Relaxed structures from a DFT study of acetic acid adsorbed on bare Rh(111)

They can include metastable forms and reference structures, such as a clean host or a free molecule. Learned potentials proposed many of the starting structures, and made any amorphous part.

A slab (C2H4O2Rh64), relaxed in rev-vdW-DF2 with the first 32 atoms held:
72
Lattice="10.7806 0 0 -5.3903 9.3363 0 0 0 27.1674" pbc="T T F"
Rh 0 1.556 5.031
Rh 2.696 1.556 5.031
Rh 5.39 1.556 5.031
Rh 8.086 1.556 5.031
Rh -1.347 3.89 5.031
Rh 1.347 3.89 5.031
Rh 4.043 3.89 5.031
Rh 6.737 3.89 5.031
Rh -2.696 6.224 5.031
Rh 0 6.224 5.031
Rh 2.696 6.224 5.031
Rh 5.39 6.224 5.031
Rh -4.043 8.559 5.031
Rh -1.347 8.559 5.031
Rh 1.347 8.559 5.031
Rh 4.043 8.559 5.031
Rh 1.347 0.778 7.232
Rh 4.043 0.778 7.232
Rh 6.737 0.778 7.232
Rh 9.433 0.778 7.232
Rh 0 3.112 7.232
Rh 2.696 3.112 7.232
Rh 5.39 3.112 7.232
Rh 8.086 3.112 7.232
Rh -1.347 5.447 7.232
Rh 1.347 5.447 7.232
Rh 4.043 5.447 7.232
Rh 6.738 5.447 7.232
Rh -2.696 7.78 7.232
Rh 0 7.78 7.232
Rh 2.696 7.78 7.232
Rh 5.39 7.78 7.232
Rh 2.691 0.001 9.395
Rh 5.382 0.001 9.392
Rh 8.079 0 9.392
Rh 10.774 0.002 9.396
Rh 1.34 2.34 9.396
Rh 4.037 2.338 9.397
Rh 6.731 2.337 9.396
Rh 9.428 2.339 9.395
Rh -2.699 4.672 9.393
Rh -0.005 4.681 9.416
Rh 2.686 4.67 9.391
Rh 5.383 4.671 9.396
Rh -4.045 7.005 9.395
Rh -1.346 7.002 9.415
Rh 1.331 6.999 9.424
Rh 4.033 7.006 9.393
Rh -0.008 1.559 11.562
Rh 2.686 1.561 11.562
Rh 5.384 1.562 11.563
Rh 8.077 1.56 11.563
Rh -1.364 3.882 11.552
Rh 1.352 3.879 11.558
Rh 4.037 3.895 11.564
Rh 6.728 3.893 11.561
Rh -2.723 6.228 11.555
Rh 2.711 6.224 11.558
Rh 5.381 6.231 11.561
Rh -4.054 8.565 11.562
Rh -1.364 8.582 11.558
Rh 1.344 8.582 11.555
Rh 4.037 8.565 11.563
Rh -0.003 6.23 11.668
H 1.781 7.253 13.572
O -0.281 6.102 13.78
O 1.572 7.151 14.563
C 0.427 6.519 14.714
C -0.001 6.342 16.136
H -0.85 5.654 16.188
H -0.296 7.322 16.54
H 0.839 5.974 16.739

A slab (C2H4O2Rh64), relaxed in vdW-DF2 with the first 32 atoms held:
72
Lattice="11.1738 0 0 -5.5869 9.6768 0 0 0 28.1583" pbc="T T F"
Rh 0 1.612 5.215
Rh 2.794 1.612 5.215
Rh 5.587 1.612 5.215
Rh 8.381 1.612 5.215
Rh -1.396 4.032 5.215
Rh 1.396 4.032 5.215
Rh 4.19 4.032 5.215
Rh 6.983 4.032 5.215
Rh -2.794 6.451 5.215
Rh 0 6.451 5.215
Rh 2.794 6.451 5.215
Rh 5.587 6.451 5.215
Rh -4.19 8.871 5.215
Rh -1.396 8.871 5.215
Rh 1.396 8.871 5.215
Rh 4.19 8.871 5.215
Rh 1.396 0.806 7.495
Rh 4.19 0.806 7.495
Rh 6.983 0.806 7.495
Rh 9.777 0.806 7.495
Rh 0 3.226 7.495
Rh 2.794 3.226 7.495
Rh 5.587 3.226 7.495
Rh 8.381 3.226 7.495
Rh -1.396 5.645 7.495
Rh 1.396 5.645 7.495
Rh 4.19 5.645 7.495
Rh 6.983 5.645 7.495
Rh -2.794 8.064 7.495
Rh 0 8.064 7.495
Rh 2.794 8.064 7.495
Rh 5.587 8.064 7.495
Rh 2.79 0 9.733
Rh 5.579 0 9.729
Rh 8.373 0 9.73
Rh 11.168 0.002 9.734
Rh -1.401 2.425 9.733
Rh 1.389 2.425 9.734
Rh 4.185 2.422 9.736
Rh 6.978 2.422 9.735
Rh -2.796 4.843 9.732
Rh 2.784 4.84 9.729
Rh 5.58 4.842 9.735
Rh -4.192 7.26 9.732
Rh 4.181 7.262 9.731
Rh -0.005 4.853 9.758
Rh -1.393 7.256 9.758
Rh 1.378 7.253 9.768
Rh -0.007 1.615 11.982
Rh 2.785 1.618 11.982
Rh 5.581 1.619 11.983
Rh 8.372 1.616 11.984
Rh -1.415 4.019 11.971
Rh 1.403 4.018 11.977
Rh 4.185 4.037 11.984
Rh 6.973 4.035 11.981
Rh -2.825 6.455 11.974
Rh 2.812 6.452 11.977
Rh 5.577 6.457 11.982
Rh -4.202 8.877 11.982
Rh -1.414 8.897 11.978
Rh 1.397 8.897 11.974
Rh 4.186 8.877 11.982
Rh -0.003 6.458 12.097
H 1.793 7.524 14.189
O -0.262 6.316 14.33
O 1.575 7.394 15.155
C 0.425 6.717 15.281
H -0.91 5.926 16.749
C 0.026 6.476 16.715
H 0.812 5.914 17.222
H -0.08 7.433 17.23
